Relaxed crystal structures

Ba2CaPt3O6 (Fmmm), relaxed in r2SCAN:
{"group": "Fmmm", "cell": {"a": 8.948, "b": 11.268, "c": 15.296}, "sites": [["Ba", "8f", 0.25, 0.25, 0.25], ["Ba", "8h", 0, 0.2275, 0], ["Ca", "8i", 0, 0, 0.3287], ["Pt", "8g", 0.329, 0, 0], ["Pt", "16n", 0.1601, 0, 0.153], ["O", "16m", 0, 0.1174, 0.1948], ["O", "32p", 0.1857, 0.1169, 0.3979]]}

Ba3Ca2Si2N6 (C2/c), relaxed in r2SCAN:
{"group": "C2/c", "cell": {"a": 10.059, "b": 6.833, "c": 13.29, "beta": 101.54}, "sites": [["Ba", "4e", 0, 0.0959, 0.25], ["Ba", "8f", 0.06, 0.2374, 0.9924], ["Ca", "8f", 0.1519, 0.4408, 0.7174], ["Si", "8f", 0.221, 0.3509, 0.4204], ["N", "8f", 0.0638, 0.4536, 0.3706], ["N", "8f", 0.1672, 0.1042, 0.6614], ["N", "8f", 0.2124, 0.0908, 0.4463]]}
